Relaxed point defects in SiTe2 (I213)

Each is one defect in a periodic cell, named by the atoms that it adds and removes. Nearby atoms may have rearranged, and its site needn't be the most stable one. Unless it was free, the lattice is the bulk crystal's, which may come from another functional.

One interstitial H atom (HSi18Te36, charge +1), relaxed in r2SCAN+rVV10:
55
Lattice="0 -11.4425 0 0 0 11.4425 -17.1638 -5.7213 5.7213" pbc="T T T"
Si -0.01 -8.584 0.255
Te -1.636 -4.245 1.364
Te -4.327 -7.372 1.502
Te -1.506 -10.087 1.647
Si -0.227 -5.721 2.85
Te -9.913 -4.414 4.11
Te -1.528 -1.444 4.076
Te -7.114 -13.152 4.25
Te -4.323 -4.107 4.233
Te -9.768 -9.989 4.359
Te -1.583 -7.208 4.362
Si -11.378 -14.315 5.468
Si -14.238 -5.419 5.612
Si -8.553 -11.719 5.744
Si -2.842 -5.501 5.731
Si -5.702 -2.893 5.972
H -16.491 -7.666 6.12
Te -7.347 -9.987 7.126
Te -4.033 -7.246 7.109
Te -12.85 -15.476 7.175
Te -10.047 -13.111 7.241
Te -15.36 -7.155 7.247
Te -1.375 -4.084 7.223
Te -15.658 -12.836 7.362
Te -4.213 -12.842 7.362
Te -7.185 -4.379 7.363
Si -5.941 -11.48 8.599
Si -5.457 -5.758 8.57
Si -17.012 -5.682 8.694
Te -4.208 -10.099 9.814
Te -15.655 -10.043 9.777
Te -7.177 -7.135 9.792
Te -10.056 -9.876 9.94
Te -15.412 -15.715 10.019
Te -1.401 -7.411 9.958
Te -12.727 -7.329 10.017
Te -4.05 -4.253 10.033
Te -7.324 -12.979 10.087
Si -17.162 -8.609 11.214
Si -5.695 -8.603 11.203
Si -8.542 -11.239 11.445
Si -2.864 -5.979 11.432
Si -14.258 -5.987 11.491
Si -11.382 -8.654 11.698
Te -9.772 -12.954 12.832
Te -13.107 -15.671 12.885
Te -7.114 -9.779 12.928
Te -15.808 -7.354 12.932
Te -12.907 -10.064 13.125
Te -9.918 -7.125 13.083
Si -11.165 -11.463 14.308
Si -11.649 -5.743 14.291
Te -12.887 -12.862 15.512
Te -15.904 -15.619 15.661
Te -13.083 -7.243 15.766

One interstitial H atom (HSi18Te36, charge -1), loosely relaxed in r2SCAN+rVV10:
55
Lattice="0 -11.4425 0 0 0 11.4425 -17.1638 -5.7213 5.7213" pbc="T T T"
Te -1.712 -4.208 1.394
Te -4.379 -7.373 1.514
Te -1.26 -10.117 1.742
Si -0.26 -5.695 2.837
Te -1.653 -1.339 4.046
Te -9.939 -4.324 4.083
Te -7.109 -13.108 4.247
Te -4.416 -4.149 4.216
Te -9.761 -9.942 4.334
Te -1.684 -7.232 4.262
Si -0.089 -2.733 5.434
Si -11.452 -14.293 5.47
Si -8.584 -11.692 5.724
Si -14.35 -5.463 5.666
Si -2.845 -5.49 5.688
Si -17.143 -14.323 6.004
Si -5.723 -2.89 5.965
Te -15.496 -7.263 6.963
Te -7.358 -9.97 7.101
Te -4.063 -7.213 7.087
Te -12.876 -15.492 7.165
Te -10.096 -13.061 7.214
Te -1.38 -4.091 7.169
Te -15.669 -12.667 7.256
Te -4.231 -12.845 7.368
Te -7.213 -4.337 7.4
Si -5.948 -11.452 8.587
Si -5.465 -5.735 8.571
Si -16.66 -6.023 8.894
Te -7.199 -7.15 9.737
Te -4.212 -10.099 9.825
Te -15.757 -10.004 9.802
H -15.941 -7.004 9.814
Te -10.103 -9.786 9.925
Te -12.895 -7.367 9.997
Te -1.429 -7.408 10.012
Te -15.448 -15.564 10.051
Te -7.385 -12.916 10.065
Te -4.108 -4.253 10.085
Si -5.704 -8.577 11.187
Si -8.612 -11.178 11.419
Si -2.885 -5.973 11.472
Si -14.331 -5.867 11.46
Si -11.45 -8.554 11.679
Te -13.013 -15.63 12.808
Te -9.796 -12.906 12.828
Te -7.131 -9.77 12.889
Te -15.902 -7.229 12.919
Te -12.931 -10.033 13.086
Te -9.93 -7.088 13.067
Si -11.197 -11.405 14.299
Si -11.659 -5.696 14.283
Te -12.915 -12.793 15.503
Te -15.758 -15.424 15.622
Te -13.073 -7.167 15.748

One interstitial H atom (HSi18Te36, atomic moments summing to 0.6 μB), loosely relaxed in r2SCAN+rVV10:
55
Lattice="0 -11.4425 0 0 0 11.4425 -17.1638 -5.7213 5.7213" pbc="T T T"
Si -0.086 -8.473 0.079
Te -1.532 -9.986 1.388
Te -4.225 -7.444 1.478
Te -1.72 -4.195 1.453
Si -0.28 -5.737 2.853
Te -1.444 -1.407 4.037
Te -9.967 -4.349 4.18
Te -4.393 -4.087 4.235
Te -7.176 -13.135 4.303
Te -1.677 -7.249 4.332
Te -9.732 -9.919 4.389
Si -11.482 -14.264 5.503
Si -14.449 -5.256 5.515
Si -0.046 -2.924 5.504
Si -2.892 -5.503 5.701
Si -8.613 -11.697 5.794
Si -5.756 -2.899 6.001
Te -16.301 -6.713 6.479
Te -4.149 -7.202 7.076
Te -13.01 -15.429 7.155
Te -15.748 -12.741 7.246
Te -7.376 -9.98 7.167
Te -1.459 -4.088 7.231
Te -10.148 -13.055 7.28
Te -4.244 -12.855 7.368
Te -7.246 -4.344 7.433
Si -5.948 -11.474 8.612
Si -5.496 -5.725 8.611
Si -16.366 -6.373 8.959
H -15.438 -7.425 9.466
Te -4.182 -10.161 9.839
Te -7.165 -7.168 9.829
Te -1.396 -7.148 9.825
Te -15.716 -10.208 9.908
Te -15.458 -15.728 9.974
Te -10.053 -9.823 10.001
Te -12.65 -7.239 10.026
Te -7.357 -12.947 10.11
Te -4.178 -4.208 10.136
Si -5.65 -8.637 11.205
Si -2.856 -5.913 11.428
Si -8.537 -11.196 11.486
Si -14.228 -5.908 11.485
Si -11.365 -8.553 11.739
Te -13.043 -15.635 12.89
Te -9.771 -12.891 12.887
Te -15.788 -7.358 12.895
Te -7.079 -9.759 12.96
Te -12.896 -9.971 13.152
Te -9.908 -7.085 13.197
Si -11.158 -11.371 14.342
Si -11.68 -5.716 14.371
Te -15.787 -15.206 15.42
Te -12.907 -12.75 15.514
Te -13.21 -7.128 15.812
